Relaxed surfaces of Th3N4 (R-3m)

Miller indices refer to the conventional cell with roughly a = 3.9 Å, c = 27.4 Å. A slab's termination, or an adsorbate's site, needn't be the most stable one. Unless it was free, the lattice is the bulk crystal's, which may come from another functional.

A (01-15) slab (16 N and 12 Th atoms), relaxed in r2SCAN+rVV10:
28
Lattice="3.8683 0 0 1.9342 10.6678 0 0 0 26.1146" pbc="T T F"
N 3.868 3.204 7.872
Th 1.934 2.119 8.44
Th 3.868 8.895 8.926
N 1.934 10.313 8.862
Th 3.868 5.164 9.071
N 1.934 7.173 9.238
N 1.934 4.139 9.735
N 1.934 1.459 10.652
N 3.868 8.807 11.215
Th 3.868 0.31 11.264
Th 1.934 7.174 11.629
N 3.868 5.613 11.87
Th 1.934 3.432 11.95
N 3.868 2.401 12.646
N 1.934 10.168 13.469
N 1.934 6.955 14.245
Th 3.868 9.137 14.164
Th 3.868 5.395 14.485
Th 3.868 1.591 14.851
N 1.934 3.761 14.899
N 1.934 0.442 15.463
N 3.868 8.429 16.379
N 3.868 5.395 16.876
Th 1.934 7.405 17.044
Th 1.934 3.674 17.189
N 3.868 2.256 17.252
Th 3.868 10.45 17.675
N 1.934 9.365 18.242

A (0001) slab (8 N and 6 Th atoms), relaxed in r2SCAN+rVV10:
14
Lattice="3.8683 0 0 -1.9342 3.3501 0 0 0 31.9286" pbc="T T F"
N 0 0 7.883
Th 1.934 1.117 8.42
N 0 2.233 10.238
Th 0 0 11.417
N 1.934 1.117 12.613
Th 0 2.233 14.453
N 0 0 15.029
N 0 2.233 16.899
Th 0 0 17.476
N 1.934 1.117 19.316
Th 0 2.233 20.511
N 0 0 21.691
Th 1.934 1.117 23.509
N 0 2.233 24.045

A (01-18) slab (40 N and 30 Th atoms), relaxed in r2SCAN+rVV10 with the first 28 atoms held:
70
Lattice="3.8683 0 0 0 25.4899 0 0 0 27.6452" pbc="T T F"
Th 1.934 5.323 12.094
Th 1.934 18.068 12.094
N 0 4.13 12.487
N 0 16.875 12.487
N 0 7.419 12.589
Th 1.934 9.052 12.628
N 0 20.164 12.589
Th 1.934 21.797 12.628
N 0 10.686 12.667
N 0 23.431 12.667
N 0 1.23 12.769
N 0 13.975 12.769
Th 1.934 0.037 13.162
Th 1.934 12.782 13.162
Th 0 2.975 14.484
Th 0 15.72 14.484
N 1.934 1.782 14.877
N 1.934 14.527 14.877
N 1.934 5.071 14.978
Th 0 6.704 15.017
N 1.934 17.816 14.978
Th 0 19.449 15.017
N 1.934 8.337 15.057
N 1.934 21.082 15.057
N 1.934 11.627 15.158
N 1.934 24.372 15.158
Th 0 10.434 15.551
Th 0 23.178 15.551
Th 1.934 13.597 8.001
N 0 6.174 8.06
N 0 12.312 8.132
N 0 18.703 8.055
N 0 15.347 8.278
Th 1.934 17.401 8.344
Th 1.934 5.083 8.391
Th 0 20.314 9.558
Th 0 7.83 9.747
N 1.934 6.504 10.106
N 1.934 19.319 10.109
N 1.934 3.56 10.178
N 1.934 9.444 10.235
Th 0 11.437 10.194
N 1.934 12.974 10.31
N 1.934 22.561 10.31
N 1.934 16.438 10.404
Th 0 24.049 10.398
N 1.934 0.182 10.636
Th 0 15.188 10.738
Th 0 2.279 10.791
Th 1.934 0.733 16.854
Th 1.934 13.314 16.907
N 0 2.83 17.009
Th 1.934 4.453 17.247
N 0 12.064 17.241
N 0 5.941 17.335
N 0 15.528 17.335
N 0 19.057 17.41
N 0 9.183 17.536
Th 1.934 17.065 17.451
N 0 21.998 17.539
N 0 24.942 17.468
Th 1.934 20.671 17.898
Th 1.934 8.187 18.088
Th 0 11.101 19.302
Th 0 23.419 19.254
N 1.934 13.155 19.368
N 1.934 16.19 19.513
N 1.934 9.798 19.591
Th 0 14.905 19.644
N 1.934 22.327 19.586

A (01-15) slab (24 N and 18 Th atoms), relaxed in r2SCAN+rVV10 with the first 14 atoms held:
42
Lattice="3.8683 0 0 1.9342 10.6678 0 0 0 31.8237" pbc="T T F"
N 1.934 10.236 13.519
N 1.934 7.008 14.157
Th 3.868 9.162 14.169
Th 3.868 5.408 14.485
Th 3.868 1.654 14.8
N 1.934 3.807 14.812
N 1.934 0.579 15.45
N 3.868 8.483 16.374
N 3.868 5.255 17.012
Th 1.934 7.408 17.024
Th 1.934 3.654 17.339
N 3.868 2.054 17.667
Th 3.868 10.568 17.654
N 1.934 9.493 18.305
N 3.868 3.187 7.863
Th 1.934 2.099 8.438
Th 3.868 8.884 8.939
N 1.934 10.304 8.869
Th 3.868 5.149 9.045
N 1.934 7.171 9.223
N 1.934 4.136 9.72
N 1.934 1.443 10.644
N 3.868 8.793 11.246
Th 3.868 0.306 11.271
Th 1.934 7.143 11.635
Th 1.934 3.438 11.944
N 3.868 5.568 11.905
N 3.868 2.386 12.62
N 1.934 6.675 19.203
N 1.934 3.494 19.919
Th 3.868 5.624 19.88
Th 3.868 1.919 20.188
N 1.934 0.269 20.578
Th 1.934 8.756 20.552
N 3.868 7.619 21.18
N 3.868 4.926 22.104
N 3.868 1.891 22.6
Th 1.934 3.913 22.779
Th 1.934 0.177 22.885
N 1.934 9.425 22.955
Th 3.868 6.963 23.386
N 1.934 5.874 23.961
